Relaxed crystal structures

Y2AlN (Cmcm), relaxed in r2SCAN:
{"group": "Cmcm", "cell": {"a": 3.51, "b": 18.685, "c": 4.735}, "sites": [["Y", "4c", 0, 0.2099, 0.25], ["Y", "4c", 0, 0.3922, 0.25], ["Al", "4c", 0, 0.0375, 0.25], ["N", "4c", 0, 0.7991, 0.25]]}

Zr2CuN (P63/mmc), relaxed in r2SCAN:
{"group": "P6_3/mmc", "cell": {"a": 3.262, "c": 13.463}, "sites": [["Zr", "4f", "1/3", "2/3", 0.0952], ["Cu", "2d", "1/3", "2/3", 0.75], ["N", "2a", 0, 0, 0]]}

Y2PdN (Cmcm), relaxed in LDA:
{"group": "Cmcm", "cell": {"a": 3.397, "b": 16.88, "c": 4.814}, "sites": [["Y", "4c", 0, 0.2071, 0.25], ["Y", "4c", 0, 0.4076, 0.25], ["Pd", "4c", 0, 0.0433, 0.25], ["N", "4c", 0, 0.7994, 0.25]]}

Th2NiN (Cmcm), relaxed in LDA:
{"group": "Cmcm", "cell": {"a": 3.604, "b": 16.645, "c": 4.942}, "sites": [["Th", "4c", 0, 0.1998, 0.25], ["Th", "4c", 0, 0.4128, 0.25], ["Ni", "4c", 0, 0.035, 0.25], ["N", "4c", 0, 0.8093, 0.25]]}

LuSc2N (P63/mmc), relaxed in r2SCAN:
{"group": "P6_3/mmc", "cell": {"a": 3.268, "c": 16.353}, "sites": [["Sc", "4f", "1/3", "2/3", 0.0744], ["Lu", "2b", 0, 0, 0.25], ["N", "2a", 0, 0, 0]]}

YZr2N (Cmmm), relaxed in r2SCAN:
{"group": "Cmmm", "cell": {"a": 5.079, "b": 9.483, "c": 3.307}, "sites": [["Zr", "4i", 0, 0.1576, 0], ["Y", "2c", 0.5, 0, 0.5], ["N", "2d", 0, 0, 0.5]]}

Sc2HfN (R-3m), relaxed in r2SCAN:
{"group": "R-3m", "cell": {"a": 3.214, "c": 47.577}, "sites": [["Sc", "3a", 0, 0, 0], ["Sc", "3b", 0, 0, 0.5], ["Sc", "6c", 0, 0, 0.1097], ["Hf", "6c", 0, 0, 0.3872], ["N", "6c", 0, 0, 0.3056]]}

ScZr2N (Cmmm), relaxed in r2SCAN:
{"group": "Cmmm", "cell": {"a": 4.667, "b": 9.616, "c": 3.258}, "sites": [["Zr", "4i", 0, 0.1553, 0], ["Sc", "2c", 0.5, 0, 0.5], ["N", "2d", 0, 0, 0.5]]}

ThZr2N (Cmmm), relaxed in r2SCAN:
{"group": "Cmmm", "cell": {"a": 5.294, "b": 9.291, "c": 3.354}, "sites": [["Zr", "4i", 0, 0.1604, 0], ["Th", "2c", 0.5, 0, 0.5], ["N", "2d", 0, 0, 0.5]]}

Ca2IrN (Cmcm), relaxed in LDA:
{"group": "Cmcm", "cell": {"a": 3.326, "b": 18.524, "c": 4.626}, "sites": [["Ca", "4c", 0, 0.2147, 0.25], ["Ca", "4c", 0, 0.3924, 0.25], ["Ir", "4c", 0, 0.0207, 0.25], ["N", "4c", 0, 0.8055, 0.25]]}

Sc2HfN (P3m1), relaxed in r2SCAN:
{"group": "P3m1", "cell": {"a": 3.207, "c": 23.442}, "sites": [["Sc", "1a", 0, 0, 0], ["N", "1c", "2/3", "1/3", 0.0499], ["Sc", "1b", "1/3", "2/3", 0.1077], ["N", "1a", 0, 0, 0.1624], ["Sc", "1c", "2/3", "1/3", 0.2151], ["N", "1b", "1/3", "2/3", 0.2753], ["Sc", "1a", 0, 0, 0.3231], ["Sc", "1b", "1/3", "2/3", 0.4454], ["Sc", "1a", 0, 0, 0.5592], ["Hf", "1b", "1/3", "2/3", 0.6684], ["Hf", "1a", 0, 0, 0.7758], ["Hf", "1b", "1/3", "2/3", 0.8803]]}

Zr2ZnN (C2/m), relaxed in LDA:
{"group": "C2/m", "cell": {"a": 5.525, "b": 9.539, "c": 7.242, "beta": 104.73}, "sites": [["Zr", "4i", 0.0967, 0, 0.2985], ["Zr", "8j", 0.1119, 0.3345, 0.3312], ["Zn", "2b", 0, 0.5, 0], ["Zn", "4e", 0.25, 0.25, 0], ["N", "2d", 0, 0.5, 0.5], ["N", "4h", 0, 0.1606, 0.5]]}
